Relaxed structures: P4/mmm TiAlN2(001) [rock salt (100)] on F-43m AlP(110)

12 cells of TiAlN2(001) on 5 of AlP(110), with [1-30] along [1-11]; the film is strained by +4.5% and −1.5% in the plane and −0.7% along its normal. The learned potential PET-MAD placed the film on the substrate, for up to three pairs of terminations. DFT then relaxed up to 6 Å on each side of the interface, with the rest of the substrate held and the rest of the film rigid, and the same atoms of each slab alone.

The interface (86 Al, 72 N, 50 P and 36 Ti atoms), relaxed in r2SCAN+rVV10:
244
Lattice="-7.7267 5.4636 0 -3.8633 -10.9272 0 0 0 44.8" pbc="T T F"
P -3.868 -9.705 7.128
P -7.732 -4.241 7.128
P -3.868 -4.241 7.128
P -7.732 1.223 7.128
P -3.868 1.223 7.128
Al -5.799 -8.601 7.736
Al -9.663 -3.137 7.736
Al -5.799 -3.137 7.736
Al -1.936 -3.137 7.736
Al -5.799 2.326 7.736
Al -3.864 -10.924 9.15
P -5.797 -6.829 9.245
Al -7.728 -5.461 9.15
Al -3.864 -5.461 9.15
P -9.66 -1.365 9.245
P -5.797 -1.365 9.245
P -1.934 -1.365 9.245
Al -7.728 0.003 9.15
Al -3.864 0.003 9.15
P -5.797 4.099 9.245
P -3.863 -9.585 11.143
P -7.727 -4.122 11.143
P -3.863 -4.122 11.143
P -7.727 1.342 11.143
P -3.863 1.342 11.143
Al -5.794 -8.21 11.182
Al -9.657 -2.747 11.182
Al -5.794 -2.747 11.182
Al -1.93 -2.747 11.182
Al -5.794 2.717 11.182
P -5.795 -6.83 13.09
Al -7.727 -5.464 13.09
Al -3.863 -5.464 13.09
P -9.658 -1.366 13.09
P -5.795 -1.366 13.09
P -1.932 -1.366 13.09
Al -7.727 0 13.09
Al -3.863 0 13.09
Al 0 0 13.09
P -5.795 4.098 13.09
P -3.863 -9.561 15.022
Al -5.795 -8.195 15.022
P -7.727 -4.098 15.022
P -3.863 -4.098 15.022
Al -9.658 -2.732 15.022
Al -5.795 -2.732 15.022
Al -1.932 -2.732 15.022
P -7.727 1.366 15.022
P -3.863 1.366 15.022
Al -5.795 2.732 15.022
P -5.795 -6.83 16.953
Al -7.727 -5.464 16.953
Al -3.863 -5.464 16.953
P -9.658 -1.366 16.953
P -5.795 -1.366 16.953
P -1.932 -1.366 16.953
Al -7.727 0 16.953
Al -3.863 0 16.953
Al 0 0 16.953
P -5.795 4.098 16.953
P -3.863 -9.561 18.885
Al -5.795 -8.195 18.885
P -7.727 -4.098 18.885
P -3.863 -4.098 18.885
Al -9.658 -2.732 18.885
Al -5.795 -2.732 18.885
Al -1.932 -2.732 18.885
P -7.727 1.366 18.885
P -3.863 1.366 18.885
Al -5.795 2.732 18.885
P -9.614 -6.853 20.829
Al -11.536 -5.466 20.825
Al -7.684 -5.502 20.783
Al -3.854 -5.496 20.798
P -9.626 -1.36 20.837
P -1.886 -1.356 20.817
P -5.764 -1.319 20.793
Al -7.702 0.039 20.84
Al -3.813 0.009 20.849
P -5.769 -6.9 20.869
P -7.682 -4.042 22.631
P -3.818 -4.078 22.665
Al -5.74 -2.733 22.662
P -3.759 -9.634 22.814
Al -5.707 -8.278 22.84
Al -9.622 -2.705 22.79
Al -1.917 -2.71 22.759
P -7.646 1.456 22.769
Al -5.631 2.759 22.799
P -3.799 1.272 22.894
Al -7.432 -5.362 24.515
Al -7.699 -0.114 24.502
Al -7.592 5.228 24.648
P -5.599 -6.841 24.682
Al -3.771 -5.329 24.658
P -5.885 -1.556 24.703
P -9.304 -6.923 24.795
P -1.896 -1.49 24.763
P -9.665 -1.392 24.783
Al -3.907 -0.142 24.834
N -3.987 0.397 26.737
Ti -6.914 -3.323 27.006
Ti -6.058 -0.582 27.033
Ti -7.926 -6.003 27.096
Ti -8.928 0.32 27.058
Ti -5.079 2.28 27.136
Ti -5.028 -6.901 27.153
Ti -4.039 -4.169 27.24
Ti -9.849 -2.341 27.159
Ti -2.956 -1.475 27.217
N -6.903 1.327 27.249
Ti -7.941 3.129 27.24
N -4.061 -8.72 27.339
Ti -10.779 -5.107 27.288
N -8.915 -4.174 27.337
Ti -2.094 1.309 27.287
N -6.965 -7.826 27.397
N -3.098 -6.043 27.447
N -5.95 -5.083 27.39
N -2.117 -3.311 27.378
N -4.967 -2.387 27.382
N -7.892 -1.486 27.352
N -1.179 -0.519 27.452
N -6.014 4.031 27.519
Al -6.933 1.254 29.232
Al -3.99 -8.694 29.317
Al -6.97 -7.816 29.318
N -7.904 -5.982 29.348
Al -5.989 -5.094 29.308
Al -8.812 -4.161 29.309
N -6.945 -3.276 29.326
Al -2.095 -3.325 29.335
Al -5.015 -2.347 29.294
Al -7.907 -1.463 29.274
N -3.111 -1.412 29.34
N -5.929 -0.512 29.289
N -8.811 0.358 29.319
N -2.194 1.268 29.327
N -4.998 2.135 29.311
N -7.935 3.076 29.344
N -5.026 -6.932 29.363
Al -3.066 -6.013 29.356
N -10.877 -5.073 29.383
N -4.022 -4.202 29.38
N -9.832 -2.379 29.358
Al -1.163 -0.536 29.36
Al -4.081 0.362 29.445
Al -5.95 4.031 29.394
N -4.026 -8.725 31.429
N -6.975 -7.836 31.427
Ti -5.039 -6.938 31.398
Ti -7.85 -5.978 31.418
N -3.058 -6.004 31.427
Ti -10.858 -5.11 31.403
N -5.973 -5.094 31.426
N -8.88 -4.191 31.433
Ti -4.089 -4.208 31.407
Ti -6.915 -3.256 31.405
N -2.129 -3.292 31.417
Ti -9.829 -2.369 31.409
N -4.991 -2.353 31.42
N -7.92 -1.464 31.416
Ti -3.054 -1.452 31.402
Ti -6.025 -0.565 31.407
N -1.167 -0.551 31.43
Ti -8.8 0.393 31.403
N -6.923 1.28 31.434
Ti -2.076 1.309 31.403
Ti -5.055 2.173 31.408
Ti -7.914 3.083 31.39
N -5.957 4.021 31.413
N -4.05 0.366 31.45
Al -4.044 -8.739 33.482
Al -6.941 -7.829 33.482
N -5.01 -6.918 33.482
N -7.907 -6.007 33.482
Al -3.078 -6.007 33.482
N -10.805 -5.097 33.482
Al -5.976 -5.097 33.482
Al -8.873 -4.186 33.482
N -4.044 -4.186 33.482
N -6.941 -3.276 33.482
Al -2.112 -3.276 33.482
N -9.839 -2.365 33.482
Al -5.01 -2.365 33.482
Al -7.907 -1.454 33.482
N -3.078 -1.454 33.482
N -5.976 -0.544 33.482
Al -1.146 -0.544 33.482
N -8.873 0.367 33.482
Al -4.044 0.367 33.482
Al -6.941 1.277 33.482
N -2.112 1.277 33.482
N -5.01 2.188 33.482
N -7.907 3.099 33.482
Al -5.976 4.009 33.482
N -4.045 -8.739 35.537
N -6.942 -7.829 35.537
Ti -5.01 -6.918 35.547
Ti -7.908 -6.007 35.547
N -3.079 -6.008 35.537
Ti -10.805 -5.096 35.547
N -5.976 -5.097 35.537
N -8.874 -4.186 35.537
Ti -4.044 -4.186 35.547
Ti -6.942 -3.275 35.547
N -2.113 -3.276 35.537
Ti -9.839 -2.365 35.547
N -5.011 -2.365 35.537
N -7.908 -1.455 35.537
Ti -3.079 -1.454 35.547
Ti -5.976 -0.543 35.547
N -1.147 -0.544 35.537
Ti -8.873 0.367 35.547
N -4.045 0.367 35.537
N -6.942 1.277 35.537
Ti -2.113 1.278 35.547
Ti -5.01 2.188 35.547
Ti -7.908 3.099 35.547
N -5.976 4.009 35.537
Al -4.041 -8.737 37.593
Al -6.939 -7.826 37.593
Al -3.076 -6.005 37.593
Al -5.973 -5.094 37.593
Al -8.871 -4.184 37.593
Al -2.11 -3.273 37.593
Al -5.007 -2.363 37.593
Al -7.905 -1.452 37.593
Al -1.144 -0.541 37.593
Al -4.041 0.369 37.593
Al -6.939 1.28 37.593
Al -5.973 4.012 37.593
N -5.017 -6.917 37.68
N -7.914 -6.006 37.68
N -10.812 -5.096 37.68
N -4.051 -4.185 37.68
N -6.948 -3.275 37.68
N -9.846 -2.364 37.68
N -3.085 -1.453 37.68
N -5.982 -0.543 37.68
N -8.88 0.368 37.68
N -2.119 1.278 37.68
N -5.016 2.189 37.68
N -7.914 3.1 37.68

The strained slab of P4/mmm TiAlN2(001) [rock salt (100)] alone (36 Al, 72 N and 36 Ti atoms), relaxed in r2SCAN+rVV10:
144
Lattice="-7.7267 5.4636 0 -3.8633 -10.9272 0 0 0 24" pbc="T T F"
N -3.946 -8.766 6.784
N -6.844 -7.855 6.784
Ti -4.912 -6.945 6.821
Ti -7.81 -6.034 6.821
N -2.98 -6.034 6.784
Ti -10.707 -5.123 6.821
N -5.878 -5.123 6.784
N -8.775 -4.213 6.784
Ti -3.946 -4.213 6.821
Ti -6.844 -3.302 6.821
N -2.014 -3.302 6.784
Ti -9.741 -2.392 6.821
N -4.912 -2.392 6.784
N -7.81 -1.481 6.784
Ti -2.98 -1.481 6.821
Ti -5.878 -0.57 6.821
N -1.049 -0.57 6.784
Ti -8.776 0.34 6.821
N -3.946 0.34 6.784
N -6.844 1.251 6.784
Ti -2.015 1.251 6.821
Ti -4.912 2.161 6.821
Ti -7.81 3.072 6.821
N -5.878 3.983 6.784
Al -3.946 -8.766 8.846
Al -6.843 -7.855 8.846
N -4.912 -6.945 8.83
N -7.81 -6.034 8.83
Al -2.98 -6.034 8.846
N -10.707 -5.124 8.83
Al -5.877 -5.123 8.846
Al -8.775 -4.213 8.846
N -3.946 -4.213 8.83
N -6.844 -3.302 8.83
Al -2.014 -3.302 8.846
N -9.741 -2.391 8.83
Al -4.912 -2.391 8.846
Al -7.809 -1.481 8.846
N -2.981 -1.481 8.83
N -5.878 -0.57 8.83
Al -1.048 -0.57 8.846
N -8.775 0.34 8.83
Al -3.946 0.34 8.846
Al -6.843 1.251 8.846
N -2.014 1.251 8.83
N -4.912 2.161 8.83
N -7.809 3.072 8.83
Al -5.877 3.983 8.846
N -3.946 -8.766 10.902
N -6.844 -7.855 10.902
Ti -4.912 -6.945 10.909
Ti -7.809 -6.034 10.909
N -2.98 -6.034 10.902
Ti -10.707 -5.124 10.909
N -5.878 -5.124 10.902
N -8.775 -4.213 10.902
Ti -3.946 -4.213 10.909
Ti -6.843 -3.302 10.909
N -2.014 -3.302 10.902
Ti -9.741 -2.392 10.909
N -4.912 -2.392 10.902
N -7.81 -1.481 10.902
Ti -2.98 -1.481 10.909
Ti -5.878 -0.571 10.909
N -1.049 -0.571 10.902
Ti -8.775 0.34 10.909
N -3.946 0.34 10.902
N -6.843 1.251 10.902
Ti -2.014 1.251 10.909
Ti -4.912 2.161 10.909
Ti -7.809 3.072 10.909
N -5.877 3.983 10.902
Al -3.946 -8.766 12.978
Al -6.843 -7.855 12.978
N -4.911 -6.945 12.978
N -7.809 -6.034 12.978
Al -2.98 -6.034 12.978
N -10.706 -5.124 12.978
Al -5.877 -5.124 12.978
Al -8.775 -4.213 12.978
N -3.946 -4.213 12.978
N -6.843 -3.302 12.978
Al -2.014 -3.302 12.978
N -9.741 -2.392 12.978
Al -4.911 -2.392 12.978
Al -7.809 -1.481 12.978
N -2.98 -1.481 12.978
N -5.877 -0.571 12.978
Al -1.048 -0.571 12.978
N -8.775 0.34 12.978
Al -3.946 0.34 12.978
Al -6.843 1.251 12.978
N -2.014 1.251 12.978
N -4.911 2.161 12.978
N -7.809 3.072 12.978
Al -5.877 3.982 12.978
N -3.947 -8.766 15.032
N -6.844 -7.855 15.032
Ti -4.912 -6.944 15.042
Ti -7.809 -6.034 15.042
N -2.981 -6.034 15.032
Ti -10.707 -5.123 15.042
N -5.878 -5.124 15.032
N -8.776 -4.213 15.032
Ti -3.946 -4.213 15.042
Ti -6.844 -3.302 15.042
N -2.015 -3.303 15.032
Ti -9.741 -2.391 15.042
N -4.912 -2.392 15.032
N -7.81 -1.481 15.032
Ti -2.98 -1.481 15.042
Ti -5.878 -0.57 15.042
N -1.049 -0.571 15.032
Ti -8.775 0.34 15.042
N -3.946 0.34 15.032
N -6.844 1.25 15.032
Ti -2.014 1.251 15.042
Ti -4.912 2.162 15.042
Ti -7.809 3.072 15.042
N -5.878 3.982 15.032
Al -3.943 -8.764 17.088
Al -6.841 -7.853 17.088
Al -2.977 -6.032 17.088
Al -5.875 -5.121 17.088
Al -8.772 -4.211 17.088
Al -2.011 -3.3 17.088
Al -4.909 -2.389 17.088
Al -7.806 -1.479 17.088
Al -1.046 -0.568 17.088
Al -3.943 0.343 17.088
Al -6.841 1.253 17.088
Al -5.875 3.985 17.088
N -4.918 -6.944 17.175
N -7.816 -6.033 17.175
N -10.713 -5.123 17.175
N -3.952 -4.212 17.175
N -6.85 -3.301 17.175
N -9.747 -2.391 17.175
N -2.986 -1.48 17.175
N -5.884 -0.57 17.175
N -8.781 0.341 17.175
N -2.021 1.252 17.175
N -4.918 2.162 17.175
N -7.816 3.073 17.175

The interface (86 Al, 72 N, 50 P and 36 Ti atoms), relaxed in r2SCAN+rVV10:
244
Lattice="-7.7267 5.4636 0 -3.8633 -10.9272 0 0 0 44.8" pbc="T T F"
P -3.868 -9.705 7.152
P -7.732 -4.241 7.152
P -3.868 -4.241 7.152
P -7.732 1.223 7.152
P -3.868 1.223 7.152
Al -5.799 -8.601 7.76
Al -9.663 -3.137 7.76
Al -5.799 -3.137 7.76
Al -1.936 -3.137 7.76
Al -5.799 2.326 7.76
Al -3.864 -10.924 9.175
Al -7.728 -5.461 9.175
Al -3.864 -5.461 9.175
Al -7.728 0.003 9.175
Al -3.864 0.003 9.175
P -5.797 -6.829 9.269
P -9.66 -1.365 9.269
P -5.797 -1.365 9.269
P -1.934 -1.365 9.269
P -5.797 4.099 9.269
P -3.863 -9.585 11.168
Al -5.794 -8.21 11.207
P -7.727 -4.122 11.168
P -3.863 -4.122 11.168
Al -9.657 -2.747 11.207
Al -5.794 -2.747 11.207
Al -1.93 -2.747 11.207
P -7.727 1.342 11.168
P -3.863 1.342 11.168
Al -5.794 2.717 11.207
P -5.795 -6.83 13.114
Al -7.727 -5.464 13.114
Al -3.863 -5.464 13.114
P -9.658 -1.366 13.114
P -5.795 -1.366 13.114
P -1.932 -1.366 13.114
Al -7.727 0 13.114
Al -3.863 0 13.114
Al 0 0 13.114
P -5.795 4.098 13.114
P -3.863 -9.561 15.046
Al -5.795 -8.195 15.046
P -7.727 -4.098 15.046
P -3.863 -4.098 15.046
Al -9.658 -2.732 15.046
Al -5.795 -2.732 15.046
Al -1.932 -2.732 15.046
P -7.727 1.366 15.046
P -3.863 1.366 15.046
Al -5.795 2.732 15.046
P -5.795 -6.83 16.978
Al -7.727 -5.464 16.978
Al -3.863 -5.464 16.978
P -9.658 -1.366 16.978
P -5.795 -1.366 16.978
P -1.932 -1.366 16.978
Al -7.727 0 16.978
Al -3.863 0 16.978
Al 0 0 16.978
P -5.795 4.098 16.978
P -3.863 -9.561 18.909
Al -5.795 -8.195 18.909
P -7.727 -4.098 18.909
P -3.863 -4.098 18.909
Al -9.658 -2.732 18.909
Al -5.795 -2.732 18.909
Al -1.932 -2.732 18.909
P -7.727 1.366 18.909
P -3.863 1.366 18.909
Al -5.795 2.732 18.909
Al -7.703 -5.515 20.791
P -1.962 -1.374 20.836
P -9.683 -1.336 20.792
Al -7.73 -0.04 20.779
Al -0.018 -0.043 20.8
P -5.788 4.075 20.83
P -5.771 -6.853 20.878
Al -3.876 -5.41 20.941
P -5.777 -1.388 20.872
Al -3.855 0.021 20.898
Al -9.664 -2.849 22.575
P -7.797 1.458 22.615
P -3.888 -9.562 22.667
P -7.732 -4.145 22.675
Al -5.755 2.623 22.698
Al -5.792 -2.819 22.783
Al -1.994 -2.645 22.828
Al -5.795 -8.172 22.87
P -3.818 1.311 22.933
P -3.83 -4.114 23.018
Al -7.805 -0.248 24.098
P -9.655 -1.535 24.489
Al -7.837 -5.548 24.563
Al -11.436 -5.408 24.585
P -5.897 -1.343 24.631
P -5.831 3.848 24.618
P -5.774 -6.689 24.725
P -1.848 -1.272 24.749
Al -3.693 -5.6 25.041
Al -3.954 -0.037 24.959
Al -9.362 -4.829 26.432
Al -9.527 -1.618 26.819
N -3.096 -5.457 26.921
Al -6.183 -0.632 26.93
N -4.382 0.296 26.873
Al -6.136 -6.801 27.048
Al -1.136 -1.929 26.962
Al -5.838 3.2 26.974
Al -4.141 -10.135 27.134
N -9.007 -3.32 27.44
N -8.037 -0.645 27.387
N -7.569 2.213 27.374
N -5.022 -8.451 27.504
N -7.749 -7.753 27.507
Al -9.154 0.958 27.511
N -10.352 -6.022 27.558
N -6.096 -4.896 27.554
Al -4.38 -3.94 27.602
Al -7.103 -3.267 27.6
N -2.686 -2.892 27.578
N -5.443 -2.227 27.604
N -1.789 -0.228 27.618
Al -2.887 1.519 27.612
Al -3.573 -1.223 27.695
Ti -4.56 -8.314 29.41
Ti -9.408 -3.779 29.441
Ti -7.614 -7.444 29.517
Ti -8.257 -1.002 29.516
Ti -7.376 1.773 29.509
Ti -6.516 4.473 29.509
Ti -6.405 -4.849 29.613
N -7.398 -2.942 29.618
N -9.327 0.759 29.576
N -3.611 -10.113 29.714
Ti -3.547 -5.718 29.675
N -4.469 -3.865 29.674
Ti -2.555 -2.912 29.681
N -10.32 -1.989 29.681
Ti -5.522 -2.015 29.665
N -3.598 -1.073 29.668
Ti -1.585 -0.172 29.664
N -6.458 -0.139 29.697
Ti -4.679 0.73 29.743
N -2.723 1.62 29.662
N -5.551 2.615 29.727
N -5.521 -6.604 29.759
N -8.397 -5.608 29.765
N -0.687 -1.943 29.797
N -4.572 -8.37 31.712
N -7.469 -7.475 31.721
Al -5.557 -6.604 31.711
Al -8.441 -5.621 31.693
N -3.521 -5.636 31.696
Al -11.292 -4.664 31.694
N -6.435 -4.726 31.72
N -9.357 -3.777 31.687
Al -4.533 -3.84 31.706
Al -7.46 -2.923 31.659
N -2.62 -2.916 31.731
Al -10.312 -1.999 31.672
N -5.499 -2.009 31.724
N -8.372 -1.068 31.678
Al -3.572 -1.085 31.71
Al -6.511 -0.16 31.724
N -1.696 -0.151 31.734
Al -9.32 0.743 31.682
N -4.579 0.731 31.721
N -7.45 1.664 31.707
Al -2.608 1.675 31.664
Al -5.537 2.61 31.723
Al -8.365 3.496 31.735
N -6.489 4.428 31.726
Ti -4.545 -8.36 33.782
Ti -7.442 -7.449 33.782
N -5.511 -6.539 33.782
N -8.408 -5.628 33.782
Ti -3.579 -5.628 33.782
N -11.306 -4.717 33.782
Ti -6.477 -4.717 33.782
Ti -9.374 -3.807 33.782
N -4.545 -3.807 33.782
N -7.442 -2.896 33.782
Ti -2.613 -2.896 33.782
N -10.34 -1.986 33.782
Ti -5.511 -1.986 33.782
Ti -8.408 -1.075 33.782
N -3.579 -1.075 33.782
N -6.477 -0.164 33.782
Ti -1.647 -0.164 33.782
N -9.374 0.746 33.782
Ti -4.545 0.746 33.782
Ti -7.442 1.657 33.782
N -2.613 1.657 33.782
N -5.511 2.567 33.782
N -8.408 3.478 33.782
Ti -6.477 4.389 33.782
N -4.548 -8.36 35.842
N -7.445 -7.449 35.842
Al -5.506 -6.537 35.843
Al -8.403 -5.626 35.843
N -3.582 -5.628 35.842
Al -11.301 -4.716 35.843
N -6.479 -4.718 35.842
N -9.377 -3.807 35.842
Al -4.54 -3.805 35.843
Al -7.438 -2.895 35.843
N -2.616 -2.896 35.842
Al -10.335 -1.984 35.843
N -5.513 -1.986 35.842
N -8.411 -1.075 35.842
Al -3.574 -1.073 35.843
Al -6.472 -0.163 35.843
N -1.65 -0.165 35.842
Al -9.369 0.748 35.843
N -4.548 0.746 35.842
N -7.445 1.657 35.842
Al -2.609 1.658 35.843
Al -5.506 2.569 35.843
Al -8.403 3.48 35.843
N -6.479 4.388 35.842
Ti -4.55 -8.36 37.831
Ti -7.447 -7.45 37.831
Ti -3.584 -5.628 37.831
Ti -6.482 -4.718 37.831
Ti -9.379 -3.807 37.831
Ti -2.618 -2.897 37.831
Ti -5.516 -1.986 37.831
Ti -8.413 -1.075 37.831
Ti -1.652 -0.165 37.831
Ti -4.55 0.746 37.831
Ti -7.447 1.657 37.831
Ti -6.482 4.388 37.831
N -5.515 -6.539 37.87
N -8.412 -5.628 37.87
N -11.31 -4.717 37.87
N -4.549 -3.807 37.87
N -7.446 -2.896 37.87
N -10.344 -1.986 37.87
N -3.583 -1.075 37.87
N -6.481 -0.164 37.87
N -9.378 0.746 37.87
N -2.617 1.657 37.87
N -5.515 2.567 37.87
N -8.412 3.478 37.87

The strained slab of P4/mmm TiAlN2(001) [rock salt (100)] alone (36 Al, 72 N and 36 Ti atoms), relaxed in r2SCAN+rVV10:
144
Lattice="-7.7267 5.4636 0 -3.8633 -10.9272 0 0 0 24" pbc="T T F"
N -4.562 -8.409 6.794
N -7.459 -7.497 6.794
N -3.596 -5.676 6.795
N -6.493 -4.766 6.794
N -9.391 -3.855 6.794
N -2.63 -2.944 6.794
N -5.528 -2.034 6.795
N -8.425 -1.124 6.794
N -1.664 -0.213 6.794
N -4.562 0.698 6.794
N -7.459 1.608 6.794
N -6.493 4.34 6.794
Al -5.522 -6.585 6.909
Al -8.42 -5.674 6.908
Al -11.317 -4.764 6.909
Al -4.556 -3.853 6.909
Al -7.453 -2.943 6.908
Al -10.351 -2.032 6.908
Al -3.591 -1.121 6.908
Al -6.488 -0.211 6.909
Al -9.386 0.7 6.908
Al -2.624 1.611 6.908
Al -5.522 2.521 6.909
Al -8.419 3.432 6.909
Ti -4.559 -8.408 8.933
Ti -7.456 -7.497 8.933
N -5.525 -6.586 8.936
N -8.422 -5.676 8.936
Ti -3.593 -5.676 8.933
N -11.32 -4.765 8.936
Ti -6.491 -4.765 8.933
Ti -9.388 -3.854 8.933
N -4.559 -3.855 8.936
N -7.456 -2.944 8.936
Ti -2.627 -2.944 8.933
N -10.354 -2.033 8.936
Ti -5.525 -2.033 8.933
Ti -8.422 -1.123 8.933
N -3.593 -1.123 8.936
N -6.491 -0.212 8.936
Ti -1.662 -0.212 8.933
N -9.388 0.699 8.936
Ti -4.559 0.699 8.933
Ti -7.457 1.609 8.933
N -2.627 1.609 8.936
N -5.525 2.52 8.936
N -8.422 3.43 8.936
Ti -6.49 4.341 8.933
N -4.559 -8.408 11.013
N -7.456 -7.497 11.013
Al -5.524 -6.586 11.01
Al -8.422 -5.676 11.011
N -3.593 -5.676 11.013
Al -11.319 -4.765 11.01
N -6.491 -4.765 11.013
N -9.388 -3.855 11.013
Al -4.558 -3.855 11.01
Al -7.456 -2.944 11.011
N -2.627 -2.944 11.013
Al -10.354 -2.033 11.011
N -5.525 -2.034 11.013
N -8.422 -1.123 11.013
Al -3.593 -1.123 11.011
Al -6.49 -0.212 11.01
N -1.661 -0.212 11.013
Al -9.388 0.698 11.011
N -4.559 0.698 11.013
N -7.457 1.609 11.013
Al -2.627 1.609 11.011
Al -5.524 2.52 11.01
Al -8.422 3.43 11.01
N -6.491 4.341 11.013
Ti -4.559 -8.408 13.085
Ti -7.456 -7.498 13.085
N -5.525 -6.587 13.085
N -8.422 -5.676 13.085
Ti -3.593 -5.676 13.085
N -11.32 -4.766 13.085
Ti -6.491 -4.766 13.085
Ti -9.388 -3.855 13.085
N -4.559 -3.855 13.085
N -7.456 -2.945 13.085
Ti -2.627 -2.945 13.085
N -10.354 -2.034 13.085
Ti -5.525 -2.034 13.085
Ti -8.422 -1.123 13.085
N -3.593 -1.123 13.085
N -6.491 -0.213 13.085
Ti -1.661 -0.213 13.085
N -9.388 0.698 13.085
Ti -4.559 0.698 13.085
Ti -7.456 1.608 13.085
N -2.627 1.609 13.085
N -5.525 2.519 13.085
N -8.422 3.43 13.085
Ti -6.491 4.34 13.085
N -4.561 -8.408 15.145
N -7.459 -7.498 15.145
Al -5.52 -6.585 15.146
Al -8.417 -5.675 15.146
N -3.596 -5.676 15.145
Al -11.315 -4.764 15.146
N -6.493 -4.766 15.145
N -9.391 -3.855 15.145
Al -4.554 -3.854 15.146
Al -7.452 -2.943 15.146
N -2.63 -2.945 15.145
Al -10.349 -2.032 15.146
N -5.527 -2.034 15.145
N -8.425 -1.123 15.145
Al -3.588 -1.122 15.146
Al -6.486 -0.211 15.146
N -1.664 -0.213 15.145
Al -9.383 0.699 15.146
N -4.561 0.698 15.145
N -7.459 1.608 15.145
Al -2.622 1.61 15.146
Al -5.52 2.521 15.146
Al -8.417 3.431 15.146
N -6.493 4.34 15.145
Ti -4.564 -8.408 17.134
Ti -7.461 -7.498 17.134
Ti -3.598 -5.677 17.134
Ti -6.495 -4.766 17.134
Ti -9.393 -3.855 17.134
Ti -2.632 -2.945 17.134
Ti -5.53 -2.034 17.134
Ti -8.427 -1.124 17.134
Ti -1.666 -0.213 17.134
Ti -4.564 0.698 17.134
Ti -7.461 1.608 17.134
Ti -6.495 4.34 17.134
N -5.529 -6.587 17.173
N -8.426 -5.676 17.173
N -11.324 -4.766 17.173
N -4.563 -3.855 17.173
N -7.46 -2.944 17.173
N -10.358 -2.034 17.173
N -3.597 -1.123 17.173
N -6.494 -0.213 17.173
N -9.392 0.698 17.173
N -2.631 1.609 17.173
N -5.529 2.519 17.173
N -8.426 3.43 17.173
